Relaxed structures from a DFT study of SiF2CH3 adsorbed on Ir(111)

They can include metastable forms and reference structures, such as a clean host or a free molecule. Learned potentials proposed many of the starting structures, and made any amorphous part.

A slab (CF2H3Ir96Si), relaxed in rev-vdW-DF2 with the first 64 atoms held:
103
Lattice="10.9144 0 0 -5.4572 9.4522 0 0 0 27.5" pbc="T T F"
Ir 1.364 0.788 6
Ir 4.093 0.788 6
Ir 6.822 0.788 6
Ir 9.55 0.788 6
Ir 0 3.151 6
Ir 2.729 3.151 6
Ir 5.457 3.151 6
Ir 8.186 3.151 6
Ir -1.364 5.514 6
Ir 1.364 5.514 6
Ir 4.093 5.514 6
Ir 6.822 5.514 6
Ir -2.729 7.877 6
Ir 0 7.877 6
Ir 2.729 7.877 6
Ir 5.457 7.877 6
Ir 0 0 8.228
Ir 2.729 0 8.228
Ir 5.457 0 8.228
Ir 8.186 0 8.228
Ir -1.364 2.363 8.228
Ir 1.364 2.363 8.228
Ir 4.093 2.363 8.228
Ir 6.822 2.363 8.228
Ir -2.729 4.726 8.228
Ir 0 4.726 8.228
Ir 2.729 4.726 8.228
Ir 5.457 4.726 8.228
Ir -4.093 7.089 8.228
Ir -1.364 7.089 8.228
Ir 1.364 7.089 8.228
Ir 4.093 7.089 8.228
Ir 0 1.575 10.456
Ir 2.729 1.575 10.456
Ir 5.457 1.575 10.456
Ir 8.186 1.575 10.456
Ir -1.364 3.938 10.456
Ir 1.364 3.938 10.456
Ir 4.093 3.938 10.456
Ir 6.822 3.938 10.456
Ir -2.729 6.301 10.456
Ir 0 6.301 10.456
Ir 2.729 6.301 10.456
Ir 5.457 6.301 10.456
Ir -4.093 8.665 10.456
Ir -1.364 8.665 10.456
Ir 1.364 8.665 10.456
Ir 4.093 8.665 10.456
Ir 1.364 0.788 12.684
Ir 4.093 0.788 12.684
Ir 6.822 0.788 12.684
Ir 9.55 0.788 12.684
Ir 0 3.151 12.684
Ir 2.729 3.151 12.684
Ir 5.457 3.151 12.684
Ir 8.186 3.151 12.684
Ir -1.364 5.514 12.684
Ir 1.364 5.514 12.684
Ir 4.093 5.514 12.684
Ir 6.822 5.514 12.684
Ir -2.729 7.877 12.684
Ir 0 7.877 12.684
Ir 2.729 7.877 12.684
Ir 5.457 7.877 12.684
Ir -1.356 2.367 14.905
Ir 1.368 2.368 14.909
Ir 4.097 2.36 14.901
Ir 6.827 2.36 14.9
Ir -2.719 4.726 14.899
Ir 0.005 4.733 14.906
Ir 2.728 4.726 14.899
Ir 5.463 4.724 14.9
Ir -4.083 7.086 14.906
Ir -1.354 7.083 14.904
Ir 1.361 7.08 14.907
Ir 4.092 7.085 14.905
Ir -5.452 9.45 14.899
Ir -2.721 9.444 14.907
Ir 0.006 9.443 14.901
Ir 2.729 9.443 14.907
Ir 0.013 1.566 17.083
Ir 2.744 1.565 17.083
Ir 5.471 1.57 17.082
Ir 8.2 1.569 17.085
Ir -1.359 3.924 17.082
Ir 1.384 3.919 17.083
Ir 4.107 3.93 17.082
Ir 6.833 3.929 17.082
Ir -2.725 6.292 17.079
Ir 2.757 6.294 17.08
Ir 5.471 6.293 17.083
Ir -4.083 8.658 17.084
Ir -1.354 8.664 17.082
Ir 1.381 8.668 17.082
Ir 4.109 8.658 17.082
Ir 0.014 6.294 17.201
Si 0.171 6.235 19.558
F 0.883 4.862 20.051
F 1.163 7.396 20.1
H -2.113 5.585 20.252
H -1.901 7.357 20.306
C -1.416 6.393 20.519
H -1.198 6.333 21.597

A slab (CF2H3Ir96Si), relaxed in rev-vdW-DF2 with the first 64 atoms held:
103
Lattice="10.9144 0 0 -5.4572 9.4522 0 0 0 27.5" pbc="T T F"
Ir 1.364 0.788 6
Ir 4.093 0.788 6
Ir 6.822 0.788 6
Ir 9.55 0.788 6
Ir 0 3.151 6
Ir 2.729 3.151 6
Ir 5.457 3.151 6
Ir 8.186 3.151 6
Ir -1.364 5.514 6
Ir 1.364 5.514 6
Ir 4.093 5.514 6
Ir 6.822 5.514 6
Ir -2.729 7.877 6
Ir 0 7.877 6
Ir 2.729 7.877 6
Ir 5.457 7.877 6
Ir 0 0 8.228
Ir 2.729 0 8.228
Ir 5.457 0 8.228
Ir 8.186 0 8.228
Ir -1.364 2.363 8.228
Ir 1.364 2.363 8.228
Ir 4.093 2.363 8.228
Ir 6.822 2.363 8.228
Ir -2.729 4.726 8.228
Ir 0 4.726 8.228
Ir 2.729 4.726 8.228
Ir 5.457 4.726 8.228
Ir -4.093 7.089 8.228
Ir -1.364 7.089 8.228
Ir 1.364 7.089 8.228
Ir 4.093 7.089 8.228
Ir 0 1.575 10.456
Ir 2.729 1.575 10.456
Ir 5.457 1.575 10.456
Ir 8.186 1.575 10.456
Ir -1.364 3.938 10.456
Ir 1.364 3.938 10.456
Ir 4.093 3.938 10.456
Ir 6.822 3.938 10.456
Ir -2.729 6.301 10.456
Ir 0 6.301 10.456
Ir 2.729 6.301 10.456
Ir 5.457 6.301 10.456
Ir -4.093 8.665 10.456
Ir -1.364 8.665 10.456
Ir 1.364 8.665 10.456
Ir 4.093 8.665 10.456
Ir 1.364 0.788 12.684
Ir 4.093 0.788 12.684
Ir 6.822 0.788 12.684
Ir 9.55 0.788 12.684
Ir 0 3.151 12.684
Ir 2.729 3.151 12.684
Ir 5.457 3.151 12.684
Ir 8.186 3.151 12.684
Ir -1.364 5.514 12.684
Ir 1.364 5.514 12.684
Ir 4.093 5.514 12.684
Ir 6.822 5.514 12.684
Ir -2.729 7.877 12.684
Ir 0 7.877 12.684
Ir 2.729 7.877 12.684
Ir 5.457 7.877 12.684
Ir -1.359 2.361 14.9
Ir 1.373 2.368 14.904
Ir 4.096 2.367 14.905
Ir 6.825 2.361 14.9
Ir -2.724 4.725 14.901
Ir 0.01 4.727 14.901
Ir 2.734 4.733 14.904
Ir 5.456 4.727 14.897
Ir -1.355 7.086 14.909
Ir 1.376 7.083 14.907
Ir 4.09 7.081 14.905
Ir 6.819 7.085 14.906
Ir 0.006 9.445 14.906
Ir 2.734 9.444 14.9
Ir 5.456 9.443 14.907
Ir -2.726 9.451 14.899
Ir 0.013 1.571 17.085
Ir 2.741 1.568 17.083
Ir 5.47 1.569 17.083
Ir 8.199 1.572 17.081
Ir -1.354 3.93 17.082
Ir 1.371 3.926 17.081
Ir 4.112 3.924 17.079
Ir 6.833 3.932 17.082
Ir -2.718 6.294 17.084
Ir 0 6.294 17.083
Ir 5.479 6.293 17.083
Ir -4.079 8.659 17.083
Ir -1.356 8.661 17.084
Ir 1.37 8.671 17.08
Ir 4.109 8.668 17.081
Ir 2.739 6.297 17.201
Si 2.685 6.428 19.56
F 1.172 6.669 20.087
F 3.485 7.74 20.076
H 2.785 4.065 20.284
H 4.413 4.798 20.257
C 3.358 4.976 20.513
H 3.283 5.182 21.592

A slab (CF2H3Ir96Si), relaxed in rev-vdW-DF2 with the first 64 atoms held:
103
Lattice="10.9144 0 0 -5.4572 9.4522 0 0 0 27.5" pbc="T T F"
Ir 1.364 0.788 6
Ir 4.093 0.788 6
Ir 6.822 0.788 6
Ir 9.55 0.788 6
Ir 0 3.151 6
Ir 2.729 3.151 6
Ir 5.457 3.151 6
Ir 8.186 3.151 6
Ir -1.364 5.514 6
Ir 1.364 5.514 6
Ir 4.093 5.514 6
Ir 6.822 5.514 6
Ir -2.729 7.877 6
Ir 0 7.877 6
Ir 2.729 7.877 6
Ir 5.457 7.877 6
Ir 0 0 8.228
Ir 2.729 0 8.228
Ir 5.457 0 8.228
Ir 8.186 0 8.228
Ir -1.364 2.363 8.228
Ir 1.364 2.363 8.228
Ir 4.093 2.363 8.228
Ir 6.822 2.363 8.228
Ir -2.729 4.726 8.228
Ir 0 4.726 8.228
Ir 2.729 4.726 8.228
Ir 5.457 4.726 8.228
Ir -4.093 7.089 8.228
Ir -1.364 7.089 8.228
Ir 1.364 7.089 8.228
Ir 4.093 7.089 8.228
Ir 0 1.575 10.456
Ir 2.729 1.575 10.456
Ir 5.457 1.575 10.456
Ir 8.186 1.575 10.456
Ir -1.364 3.938 10.456
Ir 1.364 3.938 10.456
Ir 4.093 3.938 10.456
Ir 6.822 3.938 10.456
Ir -2.729 6.301 10.456
Ir 0 6.301 10.456
Ir 2.729 6.301 10.456
Ir 5.457 6.301 10.456
Ir -4.093 8.665 10.456
Ir -1.364 8.665 10.456
Ir 1.364 8.665 10.456
Ir 4.093 8.665 10.456
Ir 1.364 0.788 12.684
Ir 4.093 0.788 12.684
Ir 6.822 0.788 12.684
Ir 9.55 0.788 12.684
Ir 0 3.151 12.684
Ir 2.729 3.151 12.684
Ir 5.457 3.151 12.684
Ir 8.186 3.151 12.684
Ir -1.364 5.514 12.684
Ir 1.364 5.514 12.684
Ir 4.093 5.514 12.684
Ir 6.822 5.514 12.684
Ir -2.729 7.877 12.684
Ir 0 7.877 12.684
Ir 2.729 7.877 12.684
Ir 5.457 7.877 12.684
Ir 1.368 2.36 14.899
Ir 4.1 2.356 14.907
Ir 6.826 2.354 14.899
Ir 9.55 2.354 14.904
Ir -2.724 4.723 14.899
Ir 0.008 4.729 14.904
Ir 2.731 4.73 14.908
Ir 5.461 4.723 14.901
Ir -4.089 7.087 14.9
Ir -1.355 7.089 14.901
Ir 1.369 7.096 14.907
Ir 4.091 7.089 14.9
Ir -2.718 9.448 14.909
Ir 0.011 9.446 14.906
Ir 2.726 9.444 14.904
Ir 5.455 9.447 14.905
Ir 0.012 1.568 17.083
Ir 2.737 1.57 17.085
Ir 5.466 1.577 17.083
Ir 8.199 1.577 17.078
Ir -1.352 3.93 17.085
Ir 1.376 3.928 17.082
Ir 4.107 3.929 17.083
Ir 6.835 3.933 17.082
Ir -2.719 6.291 17.081
Ir 0.003 6.283 17.079
Ir 2.748 6.284 17.083
Ir 5.47 6.294 17.083
Ir -4.083 8.656 17.083
Ir -1.365 8.657 17.082
Ir 4.114 8.656 17.082
Ir 1.375 8.655 17.2
Si 1.296 8.546 19.559
F 1.69 7.064 20.085
F -0.225 8.744 20.086
H 7.569 1.332 20.233
H 8.88 0.123 20.285
C 7.816 0.295 20.505
H 7.648 0.16 21.585
